Relaxed crystal structures

Mo2Fe2IrPt2 (I4/mmm), relaxed in r2SCAN:
{"group": "I4/mmm", "cell": {"a": 2.733, "c": 26.826}, "sites": [["Ir", "2a", 0, 0, 0], ["Pt", "4e", 0, 0, 0.1477], ["Fe", "4e", 0, 0, 0.2822], ["Mo", "4e", 0, 0, 0.4273]]}

Mo2FeCoPt4 (P4/mmm), relaxed in r2SCAN:
{"group": "P4/mmm", "cell": {"a": 3.848, "c": 7.787}, "sites": [["Fe", "1a", 0, 0, 0], ["Co", "1c", 0.5, 0.5, 0], ["Mo", "1b", 0, 0, 0.5], ["Mo", "1d", 0.5, 0.5, 0.5], ["Pt", "4i", 0, 0.5, 0.242]]}

Mo2FeCoIrPt3 (P4mm), relaxed in r2SCAN:
{"group": "P4mm", "cell": {"a": 2.73, "c": 15.384}, "sites": [["Fe", "1a", 0, 0, 0], ["Ir", "1b", 0.5, 0.5, 0.121], ["Mo", "1a", 0, 0, 0.2418], ["Pt", "1b", 0.5, 0.5, 0.373], ["Co", "1a", 0, 0, 0.4942], ["Pt", "1b", 0.5, 0.5, 0.6167], ["Mo", "1a", 0, 0, 0.7459], ["Pt", "1b", 0.5, 0.5, 0.8753]]}

Mo4CrFe3Pt8 (P4/mmm), relaxed in r2SCAN:
{"group": "P4/mmm", "cell": {"a": 3.86, "c": 15.686}, "sites": [["Fe", "1a", 0, 0, 0], ["Fe", "1c", 0.5, 0.5, 0], ["Fe", "1b", 0, 0, 0.5], ["Cr", "1d", 0.5, 0.5, 0.5], ["Mo", "2g", 0, 0, 0.2492], ["Mo", "2h", 0.5, 0.5, 0.2487], ["Pt", "4i", 0, 0.5, 0.1216], ["Pt", "4i", 0, 0.5, 0.3774]]}

Mo4CrMnFe2Pt8 (P4/mmm), relaxed in r2SCAN:
{"group": "P4/mmm", "cell": {"a": 3.872, "c": 15.696}, "sites": [["Fe", "1a", 0, 0, 0], ["Fe", "1c", 0.5, 0.5, 0], ["Mn", "1b", 0, 0, 0.5], ["Cr", "1d", 0.5, 0.5, 0.5], ["Mo", "2g", 0, 0, 0.2487], ["Mo", "2h", 0.5, 0.5, 0.2477], ["Pt", "4i", 0, 0.5, 0.1212], ["Pt", "4i", 0, 0.5, 0.3747]]}
